Relaxed structures from a DFT study of interstitial H at the As core of the 30° Shockley partial in GaAs (F-43m)

They can include metastable forms and reference structures, such as a clean host or a free molecule. Learned potentials proposed many of the starting structures, and made any amorphous part.

The defect in the dipole's cell (As288Ga288H, charge -1), relaxed in r2SCAN:
577
Lattice="21.4436 -19.6645 0.9696 20.3312 19.6645 -0.8532 0 0 16.0337" pbc="T T T"
As 12.495 9.408 -0.364
Ga 28.725 10.241 -0.281
As 17.191 6.129 -0.187
As 24.152 6.124 -0.152
Ga 19.511 6.94 -0.152
Ga 26.457 6.943 -0.204
As 19.49 9.395 -0.163
As 26.429 9.394 -0.205
Ga 14.829 10.215 -0.235
Ga 21.807 10.212 -0.155
As 14.856 12.676 -0.206
Ga 17.245 3.674 -0.122
Ga 24.216 3.672 -0.099
As 21.815 12.667 -0.119
Ga 17.189 13.488 -0.131
Ga 24.127 13.491 -0.145
As 24.165 15.946 -0.069
As 17.254 15.943 -0.045
Ga 19.586 16.776 -0.017
As 12.87 -0.44 0.081
Ga 15.138 0.391 0.066
Ga 26.859 -2.857 0.235
Ga 12.944 -2.887 0.293
As 31.643 -3.584 0.394
Ga 10.716 -6.221 0.497
Ga 31.623 -6.066 0.493
As 10.69 -3.805 0.481
As 8.394 -6.991 0.605
Ga 6.139 -2.873 0.723
As 6.248 -0.403 0.836
Ga 34 -2.807 0.861
Ga 3.984 0.424 0.965
As 41.221 -0.425 1.1
Ga 38.934 0.411 1.161
As 4.228 2.88 1.204
As 34.161 -0.365 1.28
Ga 6.583 3.691 1.254
As 6.637 6.15 1.362
Ga 34.488 3.747 1.506
As 34.527 6.188 1.536
Ga 8.984 6.928 1.544
Ga 11.328 10.254 1.613
As 11.397 2.801 1.661
As 32.188 2.996 1.674
As 13.681 6.119 1.716
Ga 29.908 7 1.673
As 29.891 9.438 1.697
Ga 13.722 3.655 1.787
Ga 27.678 3.68 1.849
As 27.621 6.136 1.791
Ga 16.009 6.938 1.802
As 15.998 9.397 1.783
As 22.96 9.387 1.845
Ga 18.324 10.211 1.838
Ga 25.269 10.202 1.809
As 25.261 12.65 1.844
As 18.429 2.854 1.904
As 25.381 2.856 1.909
Ga 20.74 3.669 1.917
As 20.677 6.122 1.86
Ga 22.99 6.935 1.853
As 18.341 12.668 1.876
Ga 20.663 13.489 1.895
As 23.219 -0.42 2.044
As 30.041 -0.408 1.953
Ga 25.518 0.403 2.007
As 20.715 15.944 1.979
Ga 23.035 16.779 1.959
As 16.282 -0.419 2.098
Ga 11.698 0.38 2.058
Ga 18.573 0.404 2.058
As 18.73 -16.79 2.209
Ga 21.044 -15.96 2.176
As 21.042 -3.686 2.187
Ga 16.398 -2.871 2.212
Ga 23.353 -2.871 2.189
As 21.108 -13.504 2.251
Ga 16.498 -12.669 2.312
Ga 23.428 -12.685 2.26
As 16.502 -10.22 2.334
As 23.45 -10.228 2.288
Ga 18.811 -9.406 2.29
Ga 25.775 -9.414 2.33
As 18.789 -6.954 2.272
As 25.767 -6.956 2.304
Ga 21.1 -6.139 2.255
As 14.105 -3.701 2.295
As 28.051 -3.678 2.282
Ga 30.372 -2.82 2.319
Ga 14.154 -6.151 2.35
Ga 28.093 -6.134 2.375
Ga 32.168 0.655 2.376
As 30.45 -10.258 2.479
Ga 11.877 -9.436 2.462
As 11.862 -6.997 2.492
As 32.793 -6.933 2.534
Ga 9.552 -3.044 2.516
Ga 7.232 -6.203 2.628
As 7.238 -3.765 2.692
Ga 35.135 -6.15 2.756
As 35.191 -3.692 2.843
As 9.575 -0.613 2.755
Ga 37.547 -2.89 2.938
Ga 7.383 0.434 2.859
As 2.847 -0.419 2.965
Ga 0.56 0.417 3.026
As 37.788 -0.437 3.147
Ga 35.506 0.365 3.244
As 7.758 2.85 3.271
As 35.616 2.854 3.46
Ga 10.149 3.575 3.593
As 10.155 6.066 3.586
Ga 33.379 6.989 3.56
As 12.492 9.402 3.646
Ga 31.082 3.848 3.689
As 31.049 6.262 3.68
Ga 12.485 6.924 3.693
Ga 28.736 10.221 3.725
As 14.928 2.842 3.834
As 28.84 2.862 3.841
As 17.188 6.123 3.822
Ga 26.463 6.946 3.802
As 19.488 9.392 3.845
As 26.431 9.396 3.802
Ga 14.824 10.217 3.774
As 14.846 12.681 3.805
As 21.915 2.852 3.93
Ga 17.247 3.669 3.888
Ga 24.217 3.67 3.907
As 24.157 6.123 3.855
Ga 19.509 6.937 3.857
Ga 21.806 10.209 3.853
As 21.814 12.665 3.889
Ga 17.179 13.488 3.882
Ga 24.127 13.485 3.865
As 24.169 15.942 3.94
Ga 22.059 0.401 4.038
Ga 28.912 0.381 3.978
As 17.235 15.944 3.975
Ga 19.564 16.776 3.996
As 19.767 -0.419 4.056
As 26.627 -0.421 4.054
Ga 15.104 0.395 4.091
As 22.185 -16.785 4.174
Ga 17.578 -15.965 4.231
Ga 24.515 -15.956 4.182
As 17.576 -3.692 4.212
As 24.53 -3.692 4.217
Ga 19.876 -2.87 4.181
As 12.81 -0.435 4.169
As 17.64 -13.507 4.298
As 24.585 -13.499 4.267
Ga 19.95 -12.685 4.263
Ga 26.917 -12.685 4.328
As 19.966 -10.229 4.291
As 26.949 -10.222 4.349
Ga 22.282 -9.412 4.288
As 15.328 -6.966 4.337
As 22.266 -6.957 4.269
Ga 17.631 -6.143 4.278
Ga 24.585 -6.145 4.293
Ga 12.953 -2.888 4.304
Ga 26.847 -2.866 4.251
H 9.813 -0.595 4.265
As 13.049 -10.242 4.437
Ga 15.349 -9.413 4.351
As 29.297 -6.932 4.406
As 31.658 -3.582 4.398
Ga 29.285 -9.407 4.455
Ga 10.702 -6.2 4.52
Ga 31.628 -6.066 4.499
As 10.679 -3.756 4.546
As 8.392 -7.001 4.613
Ga 6.153 -2.899 4.735
Ga 34.039 -2.845 4.854
As 6.303 -0.43 4.882
Ga 32.253 0.65 4.858
Ga 4.018 0.42 4.979
As 41.157 -0.423 5.125
Ga 38.868 0.413 5.2
As 4.231 2.878 5.212
As 34.376 -0.431 5.274
Ga 6.581 3.689 5.27
As 6.638 6.148 5.371
Ga 34.51 3.751 5.484
As 34.535 6.19 5.544
As 32.226 2.975 5.638
Ga 8.983 6.927 5.551
Ga 11.326 10.254 5.621
As 11.38 2.773 5.693
As 13.674 6.106 5.727
Ga 29.902 7.002 5.713
As 29.892 9.436 5.72
Ga 13.718 3.638 5.8
Ga 27.669 3.682 5.828
As 27.616 6.137 5.8
Ga 16.005 6.931 5.81
As 15.995 9.391 5.789
Ga 18.322 10.205 5.846
Ga 25.27 10.198 5.817
As 30.241 -0.35 5.948
As 18.439 2.855 5.91
As 25.374 2.855 5.918
Ga 20.748 3.67 5.924
As 20.681 6.122 5.867
Ga 22.993 6.935 5.858
As 22.96 9.386 5.853
As 25.26 12.646 5.855
As 18.34 12.661 5.881
Ga 20.66 13.484 5.901
Ga 18.612 0.406 6.044
Ga 25.483 0.401 6.045
As 20.71 15.94 5.98
Ga 23.024 16.777 5.962
As 16.332 -0.427 6.069
As 23.195 -0.423 6.071
As 18.714 -16.788 6.222
Ga 21.031 -15.957 6.188
As 21.041 -3.689 6.201
Ga 16.421 -2.879 6.212
Ga 23.35 -2.873 6.201
Ga 11.658 0.365 6.226
As 21.101 -13.501 6.261
Ga 16.504 -12.669 6.318
Ga 23.422 -12.678 6.27
As 16.505 -10.22 6.347
As 23.449 -10.221 6.297
Ga 18.813 -9.407 6.301
Ga 25.776 -9.406 6.341
As 18.79 -6.955 6.286
As 25.774 -6.947 6.313
Ga 21.1 -6.141 6.267
As 14.133 -3.72 6.286
As 28.074 -3.658 6.287
Ga 30.4 -2.783 6.318
Ga 14.171 -6.17 6.35
Ga 28.103 -6.12 6.382
As 30.448 -10.259 6.486
Ga 11.887 -9.469 6.456
As 11.886 -7.04 6.467
As 32.789 -6.933 6.544
Ga 7.233 -6.213 6.638
Ga 9.536 -3.029 6.622
As 7.228 -3.774 6.719
Ga 35.129 -6.148 6.776
As 35.174 -3.689 6.879
As 2.827 -0.42 6.947
Ga 37.525 -2.878 6.959
Ga 0.552 0.421 7.01
Ga 7.349 0.425 6.953
As 9.527 -0.624 7.229
As 37.703 -0.418 7.2
Ga 35.409 0.444 7.334
As 7.755 2.85 7.286
As 35.597 2.902 7.483
Ga 10.15 3.593 7.615
As 10.153 6.077 7.595
Ga 33.376 6.981 7.573
Ga 31.084 3.727 7.676
As 31.07 6.178 7.681
Ga 12.486 6.929 7.701
As 12.492 9.405 7.652
Ga 28.726 10.225 7.735
As 14.947 2.847 7.841
As 28.811 2.884 7.84
As 17.194 6.13 7.829
Ga 26.458 6.937 7.813
As 26.428 9.388 7.811
Ga 14.827 10.213 7.782
As 14.853 12.674 7.811
Ga 28.998 0.44 7.913
As 21.915 2.851 7.942
Ga 17.259 3.677 7.892
Ga 24.218 3.671 7.918
As 24.152 6.123 7.865
Ga 19.514 6.94 7.864
As 19.488 9.394 7.854
Ga 21.805 10.208 7.862
As 21.807 12.662 7.898
Ga 17.185 13.485 7.887
Ga 24.119 13.479 7.872
As 24.14 15.933 7.947
As 26.698 -0.409 8.033
As 17.246 15.941 7.973
Ga 19.575 16.775 8.003
As 12.976 -0.466 8.132
As 19.742 -0.418 8.081
Ga 15.22 0.408 8.064
Ga 22.036 0.399 8.061
As 22.183 -16.783 8.178
Ga 17.577 -15.959 8.248
Ga 24.513 -15.952 8.19
As 17.572 -3.692 8.229
As 24.539 -3.684 8.225
Ga 19.872 -2.87 8.194
As 17.637 -13.502 8.312
As 24.583 -13.496 8.272
Ga 19.949 -12.683 8.276
Ga 26.917 -12.69 8.338
As 19.968 -10.227 8.302
Ga 22.284 -9.409 8.299
As 22.271 -6.954 8.279
Ga 17.626 -6.144 8.292
Ga 24.591 -6.138 8.301
Ga 12.994 -2.927 8.3
Ga 26.859 -2.857 8.252
As 26.949 -10.226 8.358
Ga 15.342 -9.418 8.363
As 15.322 -6.969 8.355
As 29.293 -6.934 8.415
As 31.642 -3.584 8.41
As 13.038 -10.24 8.458
Ga 29.283 -9.408 8.463
Ga 10.737 -6.311 8.497
Ga 31.622 -6.066 8.51
As 10.763 -3.903 8.498
As 8.395 -7.008 8.619
Ga 6.107 -2.901 8.743
Ga 33.999 -2.807 8.878
As 6.141 -0.427 8.883
Ga 3.901 0.441 8.993
As 41.197 -0.425 9.126
Ga 38.917 0.412 9.182
As 4.219 2.885 9.223
As 34.162 -0.365 9.297
Ga 6.587 3.68 9.288
As 6.636 6.143 9.384
Ga 34.489 3.746 9.528
As 34.527 6.186 9.562
Ga 8.981 6.931 9.563
Ga 11.327 10.254 9.63
As 11.426 2.807 9.683
As 32.188 2.995 9.693
As 13.688 6.128 9.732
Ga 29.908 6.998 9.691
As 29.893 9.436 9.716
As 9.582 -0.627 9.768
Ga 13.742 3.669 9.805
As 27.621 6.136 9.81
Ga 16.015 6.943 9.819
As 16 9.401 9.8
Ga 25.273 10.205 9.824
As 18.435 2.856 9.922
As 25.381 2.856 9.927
Ga 20.745 3.671 9.934
Ga 27.678 3.68 9.868
As 20.68 6.124 9.877
Ga 22.992 6.938 9.87
As 22.963 9.39 9.862
Ga 18.326 10.213 9.856
As 18.34 12.669 9.893
As 25.267 12.655 9.857
Ga 20.661 13.487 9.914
As 30.042 -0.407 9.971
Ga 25.519 0.403 10.027
As 20.708 15.942 9.996
Ga 23.025 16.776 9.979
As 16.298 -0.419 10.117
As 23.22 -0.419 10.068
Ga 11.772 0.388 10.056
Ga 18.587 0.407 10.078
As 18.724 -16.789 10.229
Ga 21.036 -15.957 10.197
As 21.044 -3.686 10.21
Ga 16.414 -2.872 10.229
Ga 23.354 -2.87 10.209
As 21.103 -13.502 10.27
Ga 16.499 -12.67 10.333
Ga 23.423 -12.682 10.281
As 23.448 -10.226 10.307
Ga 18.811 -9.407 10.311
Ga 25.773 -9.411 10.35
As 18.791 -6.955 10.296
As 25.766 -6.954 10.322
Ga 21.101 -6.139 10.276
As 14.126 -3.712 10.318
As 28.051 -3.677 10.3
Ga 30.371 -2.82 10.337
As 16.503 -10.221 10.358
Ga 14.162 -6.163 10.367
Ga 28.092 -6.133 10.393
Ga 9.568 -3.013 10.428
Ga 32.169 0.655 10.394
As 30.447 -10.256 10.494
Ga 11.881 -9.447 10.487
As 11.87 -7.01 10.518
As 32.792 -6.933 10.55
Ga 7.24 -6.195 10.639
As 7.256 -3.754 10.693
Ga 35.134 -6.15 10.774
Ga 7.492 0.403 10.774
As 35.189 -3.692 10.861
Ga 37.545 -2.891 10.958
As 2.815 -0.424 10.993
Ga 0.538 0.42 11.052
As 37.785 -0.438 11.172
Ga 35.504 0.364 11.267
As 7.802 2.823 11.277
As 35.615 2.853 11.481
Ga 10.178 3.594 11.616
As 10.162 6.079 11.597
Ga 33.377 6.997 11.585
Ga 31.083 3.85 11.708
As 31.049 6.265 11.7
Ga 12.492 6.932 11.71
As 12.495 9.408 11.662
Ga 28.738 10.233 11.741
As 17.191 6.127 11.839
Ga 26.464 6.952 11.819
As 26.434 9.403 11.819
Ga 14.827 10.221 11.792
As 14.848 12.684 11.823
As 14.931 2.855 11.853
As 21.914 2.854 11.95
As 28.84 2.863 11.859
Ga 17.251 3.672 11.905
Ga 24.217 3.672 11.925
As 24.159 6.126 11.872
Ga 19.512 6.94 11.874
As 19.492 9.395 11.862
Ga 21.809 10.212 11.87
As 21.82 12.668 11.905
Ga 17.181 13.489 11.901
Ga 24.134 13.491 11.88
As 24.182 15.947 11.948
Ga 28.913 0.382 11.996
As 17.237 15.945 11.994
Ga 19.568 16.776 12.017
As 12.779 -0.435 12.146
As 19.759 -0.417 12.085
As 26.628 -0.421 12.074
Ga 15.079 0.408 12.083
Ga 22.054 0.403 12.061
As 22.181 -16.783 12.191
Ga 24.514 -15.954 12.205
As 17.572 -3.688 12.239
As 24.531 -3.691 12.237
Ga 19.873 -2.868 12.203
Ga 17.576 -15.965 12.252
As 17.639 -13.507 12.319
As 24.583 -13.497 12.285
Ga 19.949 -12.685 12.284
Ga 26.918 -12.686 12.348
As 19.966 -10.228 12.311
Ga 22.282 -9.411 12.308
As 22.266 -6.956 12.289
Ga 17.627 -6.14 12.299
Ga 24.586 -6.143 12.311
Ga 12.937 -2.886 12.3
Ga 26.848 -2.865 12.269
As 26.95 -10.223 12.365
Ga 15.347 -9.408 12.373
As 15.324 -6.961 12.365
As 29.297 -6.932 12.423
As 31.658 -3.583 12.416
As 13.046 -10.231 12.469
Ga 29.285 -9.406 12.472
Ga 10.683 -6.14 12.504
Ga 31.628 -6.066 12.516
As 10.645 -3.679 12.507
As 8.391 -6.986 12.628
Ga 6.169 -2.89 12.743
As 6.382 -0.43 12.826
Ga 34.038 -2.846 12.872
Ga 4.078 0.415 12.949
Ga 32.253 0.651 12.878
As 41.159 -0.424 13.155
Ga 38.87 0.412 13.226
As 4.249 2.873 13.219
As 34.374 -0.432 13.295
Ga 6.604 3.67 13.282
As 6.647 6.137 13.378
Ga 34.509 3.752 13.503
As 34.535 6.192 13.564
Ga 8.988 6.93 13.567
Ga 11.328 10.256 13.639
As 11.394 2.799 13.694
As 32.226 2.976 13.656
As 13.681 6.119 13.744
Ga 29.903 7.013 13.73
As 29.889 9.45 13.737
Ga 13.718 3.654 13.82
Ga 27.669 3.687 13.845
As 27.617 6.143 13.817
Ga 16.009 6.939 13.827
As 16 9.398 13.806
Ga 25.274 10.209 13.835
As 18.432 2.856 13.93
As 25.374 2.857 13.936
Ga 20.743 3.67 13.943
As 20.681 6.124 13.885
Ga 22.993 6.938 13.876
As 22.964 9.392 13.87
Ga 18.327 10.21 13.863
As 18.347 12.666 13.898
As 25.27 12.66 13.871
Ga 20.668 13.489 13.918
As 30.241 -0.35 13.965
As 20.727 15.945 13.996
Ga 23.048 16.783 13.976
As 16.278 -0.416 14.09
As 23.193 -0.422 14.09
Ga 11.533 0.361 14.113
Ga 18.573 0.405 14.062
Ga 25.482 0.403 14.063
As 18.716 -16.788 14.24
Ga 21.034 -15.959 14.208
As 21.038 -3.687 14.221
Ga 16.391 -2.868 14.228
Ga 23.348 -2.872 14.22
As 21.103 -13.502 14.28
Ga 16.504 -12.666 14.338
Ga 23.424 -12.679 14.29
As 23.451 -10.222 14.315
Ga 18.811 -9.404 14.32
As 18.787 -6.953 14.305
As 25.775 -6.947 14.33
Ga 21.098 -6.139 14.286
As 14.097 -3.696 14.309
As 28.075 -3.658 14.304
Ga 30.4 -2.783 14.335
As 16.504 -10.217 14.367
Ga 25.777 -9.406 14.358
Ga 14.151 -6.146 14.367
Ga 28.104 -6.12 14.399
As 30.45 -10.257 14.501
Ga 11.871 -9.418 14.473
As 11.852 -6.975 14.482
As 32.79 -6.931 14.561
Ga 9.526 -2.865 14.58
Ga 7.241 -6.18 14.656
As 7.254 -3.742 14.728
Ga 35.13 -6.147 14.794
As 35.175 -3.688 14.896
As 2.889 -0.416 14.945
Ga 7.495 0.401 14.888
Ga 37.527 -2.879 14.977
Ga 0.598 0.417 15.02
As 9.629 -0.56 15.234
As 37.704 -0.419 15.221
As 7.762 2.844 15.3
Ga 35.41 0.443 15.352
As 35.599 2.901 15.499
Ga 10.141 3.593 15.615
As 10.157 6.08 15.609
Ga 33.371 6.995 15.585
Ga 31.084 3.731 15.693
As 31.069 6.183 15.696
Ga 12.486 6.932 15.718
Ga 28.998 0.442 15.929
As 14.934 2.842 15.86
As 28.812 2.886 15.856
As 26.699 -0.409 16.049
As 21.912 2.852 15.959
As 19.726 -0.417 16.092
Ga 22.025 0.399 16.075
As 22.196 -16.786 16.191
Ga 24.527 -15.961 16.201
As 17.555 -3.685 16.241
As 24.54 -3.684 16.241
Ga 19.859 -2.868 16.209
Ga 17.579 -15.96 16.265
As 17.639 -13.502 16.328
As 24.59 -13.502 16.286
Ga 19.95 -12.683 16.293
Ga 26.924 -12.693 16.345
As 19.969 -10.227 16.318
Ga 22.285 -9.409 16.315
As 22.272 -6.954 16.294
Ga 17.616 -6.138 16.306
Ga 24.591 -6.139 16.317
As 26.951 -10.228 16.371
Ga 15.337 -9.407 16.378
As 15.31 -6.957 16.367
As 29.294 -6.935 16.432
As 13.029 -10.222 16.465
Ga 29.285 -9.41 16.479
